Relaxed structures: Fm-3m YP(100) on Fm-3m CdO(100)

5 cells of YP(100) on 8 of CdO(100), with [031] along [001]; the film is strained by +5.0% and +5.0% in the plane and −1.3% along its normal. The learned potential PET-MAD placed the film on the substrate, for up to three pairs of terminations. DFT then relaxed up to 6 Å on each side of the interface, with the rest of the substrate held and the rest of the film rigid, and the same atoms of each slab alone.

The interface (80 Cd, 80 O, 25 P and 25 Y atoms), relaxed in r2SCAN+rVV10:
210
Lattice="6.6548 6.6548 0 -6.6548 6.6548 0 0 0 50.4" pbc="T T F"
Cd -1.663 1.662 7.64
O 0 3.326 7.632
O 3.327 3.326 7.632
Cd -4.99 4.989 7.64
Cd -1.663 4.989 7.64
Cd 1.665 4.989 7.64
O -3.328 6.654 7.632
O 0 6.654 7.632
O 3.327 6.654 7.632
O 6.654 6.654 7.632
Cd -4.99 8.317 7.64
Cd -1.663 8.317 7.64
Cd 1.665 8.317 7.64
O 0 9.981 7.632
O 3.327 9.981 7.632
Cd -1.663 11.644 7.64
O 1.66 1.662 9.976
Cd -0.003 3.325 9.964
Cd 3.325 3.325 9.964
O -1.668 4.989 9.976
O 1.66 4.989 9.976
O 4.987 4.989 9.976
Cd -3.33 6.653 9.964
Cd -0.003 6.653 9.964
Cd 3.325 6.652 9.964
Cd 6.652 6.652 9.964
O -1.668 8.317 9.976
O 1.66 8.317 9.976
O 4.987 8.317 9.976
Cd -0.003 9.98 9.964
Cd 3.325 9.98 9.964
O 1.66 11.644 9.976
O 0 0 12.304
Cd -1.664 1.664 12.304
Cd 1.664 1.664 12.304
O -3.327 3.327 12.304
O 0 3.327 12.304
O 3.327 3.327 12.304
Cd -4.991 4.991 12.304
Cd -1.664 4.991 12.304
Cd 1.664 4.991 12.304
Cd 4.991 4.991 12.304
O -3.327 6.655 12.304
O 0 6.655 12.304
O 3.327 6.655 12.304
Cd -1.664 8.319 12.304
Cd 1.664 8.319 12.304
O 0 9.982 12.304
Cd 0 0 14.657
O -1.664 1.664 14.657
O 1.664 1.664 14.657
Cd -3.327 3.327 14.657
Cd 0 3.327 14.657
Cd 3.327 3.327 14.657
O -4.991 4.991 14.657
O -1.664 4.991 14.657
O 1.664 4.991 14.657
O 4.991 4.991 14.657
Cd -3.327 6.655 14.657
Cd 0 6.655 14.657
Cd 3.327 6.655 14.657
O -1.664 8.319 14.657
O 1.664 8.319 14.657
Cd 0 9.982 14.657
O 0 0 17.01
Cd -1.664 1.664 17.01
Cd 1.664 1.664 17.01
O -3.327 3.327 17.01
O 0 3.327 17.01
O 3.327 3.327 17.01
Cd -4.991 4.991 17.01
Cd -1.664 4.991 17.01
Cd 1.664 4.991 17.01
Cd 4.991 4.991 17.01
O -3.327 6.655 17.01
O 0 6.655 17.01
O 3.327 6.655 17.01
Cd -1.664 8.319 17.01
Cd 1.664 8.319 17.01
O 0 9.982 17.01
Cd 0 0 19.362
O -1.664 1.664 19.362
O 1.664 1.664 19.362
Cd -3.327 3.327 19.362
Cd 0 3.327 19.362
Cd 3.327 3.327 19.362
O -4.991 4.991 19.362
O -1.664 4.991 19.362
O 1.664 4.991 19.362
O 4.991 4.991 19.362
Cd -3.327 6.655 19.362
Cd 0 6.655 19.362
Cd 3.327 6.655 19.362
O -1.664 8.319 19.362
O 1.664 8.319 19.362
Cd 0 9.982 19.362
O 0 0 21.715
Cd -1.664 1.664 21.715
Cd 1.664 1.664 21.715
O -3.327 3.327 21.715
O 0 3.327 21.715
O 3.327 3.327 21.715
Cd -4.991 4.991 21.715
Cd -1.664 4.991 21.715
Cd 1.664 4.991 21.715
Cd 4.991 4.991 21.715
O -3.327 6.655 21.715
O 0 6.655 21.715
O 3.327 6.655 21.715
Cd -1.664 8.319 21.715
Cd 1.664 8.319 21.715
O 0 9.982 21.715
Cd 0 0 24.068
O -1.664 1.664 24.068
O 1.664 1.664 24.068
Cd -3.327 3.327 24.068
Cd 0 3.327 24.068
Cd 3.327 3.327 24.068
O -4.991 4.991 24.068
O -1.664 4.991 24.068
O 1.664 4.991 24.068
O 4.991 4.991 24.068
Cd -3.327 6.655 24.068
Cd 0 6.655 24.068
Cd 3.327 6.655 24.068
O -1.664 8.319 24.068
O 1.664 8.319 24.068
Cd 0 9.982 24.068
O 3.328 3.328 26.251
Cd 1.629 4.991 26.321
Cd 4.992 5.026 26.322
Cd -4.99 8.284 26.321
Cd -1.629 8.319 26.321
O 0.001 0 26.431
O -0.001 6.655 26.431
O -0.136 3.268 26.451
Cd -1.648 4.945 26.493
Cd -4.945 5.007 26.495
O -3.268 6.518 26.452
O 3.269 6.791 26.452
Cd 4.946 8.302 26.494
Cd 1.648 8.364 26.495
O 0.137 10.041 26.453
O -3.327 3.327 26.849
Cd 3.328 3.329 28.475
O 1.665 4.903 28.496
O 4.904 4.989 28.497
O -4.901 8.321 28.496
O -1.666 8.407 28.497
Cd -6.654 6.654 28.764
Cd -0.002 6.653 28.764
Cd 0.192 3.174 28.875
Cd 3.175 6.464 28.877
Cd -3.175 6.846 28.878
Cd -0.19 10.133 28.879
Cd -3.325 3.326 29.089
O -1.267 4.832 29.25
O -4.835 5.386 29.249
O 4.837 7.921 29.25
O 1.268 8.47 29.248
Y -0.799 4.745 31.445
Y -4.749 5.848 31.445
Y 4.753 7.451 31.445
Y 0.804 8.553 31.444
P 0.673 2.086 31.491
P 2.094 5.978 31.491
P -2.089 7.32 31.491
P -0.669 11.212 31.491
P 3.329 9.977 31.633
Y -3.325 9.976 31.699
Y 0.628 1.995 34.312
P -0.671 4.676 34.317
P -4.68 5.975 34.317
Y 2.004 6.023 34.312
Y -1.998 7.274 34.312
P 4.685 7.322 34.317
P 0.676 8.62 34.317
P -3.325 9.976 34.35
Y -0.623 11.302 34.312
Y 3.33 9.976 34.359
P 0.668 1.99 37.117
Y -0.663 4.652 37.117
Y -4.655 5.983 37.117
P 1.999 5.983 37.117
P -1.994 7.314 37.117
Y 4.661 7.314 37.117
Y 0.668 8.645 37.117
Y -3.325 9.976 37.117
P 3.33 9.976 37.117
P -0.663 11.307 37.117
Y 0.671 1.994 39.94
Y -3.321 3.325 39.94
P -0.667 4.655 39.905
P -4.66 5.986 39.905
Y 2.002 5.987 39.94
Y -1.99 7.318 39.94
P 4.657 7.317 39.905
P 0.664 8.648 39.905
P -3.329 9.979 39.905
Y -0.66 11.311 39.94
Y -0.663 4.657 42.617
Y -4.655 5.988 42.617
Y 4.661 7.319 42.617
Y 0.668 8.65 42.617
Y -3.324 9.981 42.617
P 0.67 1.994 42.741
P -3.322 3.325 42.741
P 2.001 5.987 42.741
P -1.992 7.318 42.741
P -0.66 11.31 42.741

The strained slab of Fm-3m YP(100) alone (25 P and 25 Y atoms), relaxed in r2SCAN+rVV10:
50
Lattice="6.6548 6.6548 0 -6.6548 6.6548 0 0 0 25.6" pbc="T T F"
P 0.67 1.989 7.182
P 2.001 5.981 7.182
P -1.992 7.312 7.182
P 3.332 9.974 7.182
P -0.661 11.305 7.182
Y -0.661 4.651 7.306
Y -4.654 5.982 7.306
Y 4.663 7.313 7.306
Y 0.67 8.643 7.306
Y -3.323 9.974 7.306
Y 0.671 1.987 9.99
P -0.661 4.65 10.011
P -4.654 5.981 10.011
Y 2.002 5.98 9.99
Y -1.991 7.311 9.99
P 4.663 7.312 10.011
P 0.67 8.642 10.011
P -3.323 9.973 10.011
Y 3.333 9.973 9.99
Y -0.66 11.304 9.99
P 0.671 1.986 12.8
Y -0.66 4.648 12.8
Y -4.653 5.979 12.8
P 2.002 5.979 12.8
P -1.991 7.31 12.8
Y 4.664 7.31 12.8
Y 0.671 8.641 12.8
Y -3.322 9.972 12.8
P 3.333 9.972 12.8
P -0.66 11.303 12.8
Y 0.674 1.991 15.623
Y -3.319 3.322 15.623
P -0.665 4.651 15.589
P -4.657 5.982 15.589
Y 2.005 5.984 15.623
Y -1.988 7.314 15.623
P 4.659 7.313 15.589
P 0.666 8.644 15.589
P -3.326 9.975 15.589
Y -0.657 11.307 15.623
Y -0.66 4.653 18.3
Y -4.653 5.984 18.3
Y 4.664 7.315 18.3
Y 0.671 8.646 18.3
Y -3.322 9.977 18.3
P 0.673 1.99 18.424
P -3.32 3.321 18.424
P 2.004 5.983 18.424
P -1.989 7.314 18.424
P -0.658 11.307 18.424
